Computed properties of Zr4N4AtI3 (Fmm2)

Zr4N4AtI3 was modelled from HfNAt (Pmmn; itself a constructed crystal) by replacing Hf by Zr, then replacing 75% of the At by I in an ordered pattern.

How was it computed?
VASP relaxed the cell in HSE06+D3, with PBE PAW potentials (N, Zr_sv, I_GW, At), a 520 eV cutoff, Gaussian smearing of 0.02 eV, 25% exact exchange screened at 0.2 1/Å, and energies, forces and stresses corrected to twice the k-points along each axis by r2SCAN's change. A copy was also relaxed with r2SCAN+D3(BJ) (VASP).

Computing times, on virtual CPUs of a shared Intel Xeon server
Method | k-points | One run
HSE06+D3 (VASP) | 3×3×3 | 14 min on 16 CPUs
r2SCAN+D3(BJ) (VASP) | 4×4×4 | 4.8 min on 2 CPUs
r2SCAN+rVV10 (VASP) | 4×4×4 | 16 min on 1 CPU
rMGGAC (VASP) | 4×4×4 | 17 min on 4 CPUs
DD-r2SCANH (VASP) | 3×3×3 | 8.2 min on 16 CPUs
One run is the wall time to compute the 12-atom cell from scratch, at fixed geometry with those k-points, plus any analysis of its bands, orbitals and charges, which differs between methods. One run of DD-r2SCANH (VASP) leaves out the run for its permittivity. Semilocal runs correct the energies, forces and stresses of HSE06+D3 (VASP) for a coarse k-mesh, and a single run's time leaves them out.

Spin-orbit coupling is left out of the properties listed below, though the crystal holds I. The formation energy's elemental references include the I2 molecule. Spin-orbit coupling splits the 6p bands of At by 2 eV or more, so the gaps, masses and densities of states of a method without it are rough. HSE06+D3 (VASP): In tests on layered crystals, this functional mostly had a layer's own lattice within 1%, but put the layers 2 to 3% too far apart. The HSE06+D3 k-mesh is coarse, which can put its gap about 0.05 eV off.

Where are the atoms?
data_Zr4N4AtI3
_symmetry_space_group_name_H-M 'Fmm2'
_symmetry_Int_Tables_number 42
_cell_length_a 7.469
_cell_length_b 8.184
_cell_length_c 19.549
_cell_angle_alpha 90
_cell_angle_beta 90
_cell_angle_gamma 90
loop_
_atom_site_label
_atom_site_fract_x
_atom_site_fract_y
_atom_site_fract_z
N1 0.25 0.25 0.2388
N2 0 0 0.7617
N3 0 0 0.2623
Zr1 0.2497 0 0.2069
Zr2 0 0.2501 0.2938
I1 0.25 0.25 0.4114
I2 0 0 0.0897
At1 0 0 0.5844

What does the calculation predict?
Property | Method and value
Band gap (eV) | HSE06+D3 gives 1.99, r2SCAN+D3(BJ) gives 1.48
Formation energy (eV/atom) | r2SCAN+D3(BJ) gives −1.784
Volume per atom (Å³) | HSE06+D3 gives 24.89, r2SCAN+D3(BJ) gives 24.56

In HSE06+D3 the gap is direct in this ordered cell; the valence edge is mainly I p and At p; the conduction edge is mainly Zr d.

What is known of its stability?
At 0 K, the machine-learned potential PET-MAD-S 1.6+D3(BJ) finds a vibration that is very soft or unstable.